Relaxed surfaces of CdZn4S5 (R3m)

Miller indices refer to the conventional cell with roughly a = 3.9 Å, c = 47.8 Å. A slab's termination, or an adsorbate's site, needn't be the most stable one. Unless it was free, the lattice is the bulk crystal's, which may come from another functional.

A (11-20) slab (6 Cd, 30 S and 24 Zn atoms), relaxed in r2SCAN:
60
Lattice="6.6975 0 0 2.2325 15.9415 0 0 0 24.047" pbc="T T F"
S 4.412 1.143 6.68
S 2.229 4.18 7.137
S 2.271 13.415 7.11
S 6.704 7.261 7.166
S 4.49 10.348 7.171
Cd 8.669 15.852 7.317
Zn 4.227 3.209 7.591
Zn 1.984 6.335 7.727
Zn 6.466 9.423 7.74
Zn 4.256 12.518 7.713
Cd 3.428 0.145 8.775
S 1.128 1.097 9.004
Zn 1.155 3.426 9.043
Zn 5.626 6.507 9.072
Zn 3.42 9.632 9.095
Zn 7.909 12.76 9.063
S 5.612 4.164 9.15
S 3.414 7.297 9.219
S 7.902 10.416 9.208
S 5.69 13.554 9.16
S 4.471 1.084 10.916
S 2.243 4.157 11.044
S 6.741 7.28 11.039
S 4.549 10.413 11.042
S 2.332 13.508 11.032
Cd 0.088 0.109 11.083
Zn 4.482 3.408 11.089
Zn 2.265 6.501 11.127
Zn 6.769 9.629 11.124
Zn 4.567 12.762 11.108
Zn 5.614 6.501 12.92
Zn 3.42 9.629 12.923
Zn 7.916 12.762 12.939
Cd 3.437 0.109 12.964
Zn 1.133 3.408 12.958
S 5.592 4.157 13.003
S 3.392 7.28 13.008
S 7.898 10.413 13.005
S 5.681 13.508 13.015
S 1.122 1.084 13.131
S 6.763 7.297 14.828
S 4.553 10.416 14.839
S 2.264 4.164 14.897
S 2.341 13.554 14.887
S 4.477 1.097 15.043
Zn 4.503 3.426 15.004
Zn 2.277 6.507 14.975
Zn 6.768 9.632 14.952
Zn 4.56 12.76 14.984
Cd 0.079 0.145 15.272
Zn 5.333 6.335 16.32
Zn 3.118 9.423 16.307
Zn 7.604 12.518 16.334
Zn 0.878 3.209 16.456
Cd 5.32 15.852 16.73
S 5.578 4.18 16.91
S 3.355 7.261 16.881
S 7.839 10.348 16.876
S 5.62 13.415 16.937
S 1.064 1.143 17.367

A (0 1 -1 20) slab (6 Cd, 30 S and 24 Zn atoms), relaxed in r2SCAN with the first 20 atoms held:
60
Lattice="3.8668 0 0 0 27.4324 0 0 0 24.4558" pbc="T T F"
Zn 1.933 19.534 11.113
S 0 20.883 11.082
S 0 10.028 11.248
Zn 1.933 14.108 11.198
S 0 15.454 11.163
Cd 1.933 25.077 11.193
S 0 4.602 11.332
Zn 1.933 8.682 11.283
Zn 1.933 3.258 11.371
S 0 26.617 11.428
S 1.933 18.158 13.028
Zn 0 11.383 13.144
S 1.933 12.729 13.109
Zn 0 16.809 13.059
Cd 0 22.352 13.139
Zn 0 5.957 13.229
S 1.933 7.303 13.194
Zn 0 0.533 13.317
S 1.933 1.877 13.278
S 1.933 23.891 13.374
S 0 5.159 7.182
S 0 20.876 7.194
S 0 26.339 7.185
S 0 15.451 7.28
S 0 10.027 7.356
Cd 1.933 3.794 7.705
Zn 1.933 19.835 7.747
Zn 1.933 25.3 7.729
Zn 1.933 14.411 7.832
Zn 1.933 8.987 7.902
Zn 0 22.186 9.099
Cd 0 0.413 9.208
Zn 0 16.766 9.186
S 1.933 18.114 9.245
S 1.933 23.535 9.175
Zn 0 11.34 9.265
S 1.933 12.686 9.328
S 1.933 2.007 9.385
Zn 0 5.982 9.353
S 1.933 7.303 9.446
S 0 15.371 14.911
Zn 1.933 14.049 15.036
S 0 4.59 15.128
Zn 1.933 8.669 15.132
S 0 10.022 15.052
Zn 1.933 3.247 15.221
S 0 26.589 15.218
Cd 1.933 19.401 15.349
S 0 21.011 15.293
Zn 1.933 25.241 15.321
Zn 0 11.784 16.504
Zn 0 6.364 16.571
Zn 0 0.933 16.654
Zn 0 22.832 16.656
Cd 0 16.894 16.86
S 1.933 12.844 17.022
S 1.933 7.417 17.086
S 1.933 1.99 17.167
S 1.933 23.893 17.194
S 1.933 18.186 17.555

A (11-23) slab (6 Cd, 30 S and 24 Zn atoms), relaxed in r2SCAN with the first 23 atoms held:
60
Lattice="6.6975 0 0 -1.1163 16.0584 0 0 0 25.5917" pbc="T T F"
Zn 1.116 12.349 10.633
S 5.581 13.102 10.724
Cd 5.581 15.611 11.029
S 4.465 0.63 11.159
Zn 4.465 2.935 11.439
S 2.233 3.678 11.529
Zn 2.233 5.992 11.81
S 0 6.741 11.9
Zn 0 9.055 12.181
S 4.465 9.802 12.272
Zn 4.465 12.116 12.552
S 2.233 12.869 12.644
Cd 2.233 15.378 12.948
S 1.116 0.398 13.079
Zn 1.116 2.702 13.358
S 5.581 3.446 13.448
Zn 5.581 5.76 13.729
S 3.349 6.508 13.82
Zn 3.349 8.822 14.1
S 1.116 9.57 14.191
Zn 1.116 11.883 14.472
S 5.581 12.636 14.563
Cd 5.581 15.145 14.867
S 4.195 1.189 6.839
Cd 6.405 1.01 7.534
S 2.04 4.142 7.616
Zn 4.015 3.175 7.991
S -0.095 7.172 8.001
S 4.397 10.199 8.362
Zn 1.89 6.246 8.453
S 2.181 13.293 8.741
Zn -0.312 9.26 8.821
Cd 2.47 15.738 8.946
S 1.306 0.853 9.221
Zn 4.135 12.273 9.162
Zn 1.145 3.208 9.554
S 5.547 3.854 9.563
Zn 5.602 6.224 9.873
S 3.37 6.96 10.007
Zn 3.38 9.296 10.255
S 1.144 10.036 10.376
S 4.391 0.077 15.097
Zn 4.462 2.391 15.338
S 2.241 3.195 15.324
Zn 2.241 5.513 15.706
S 0.03 6.302 15.668
S 4.492 9.409 16.035
Zn -0.006 8.616 16.087
S 2.262 12.379 16.452
Zn 4.547 11.756 16.591
Zn 0.804 2.025 16.695
Cd 1.815 14.797 16.688
Zn 5.279 5.162 17.019
S -0.268 15.911 17.191
S 5.526 2.952 17.298
Zn 3.071 8.253 17.387
S 3.313 6.021 17.674
Zn 0.7 11.266 17.856
S 1.085 9.043 18.056
S 5.614 12.372 18.415
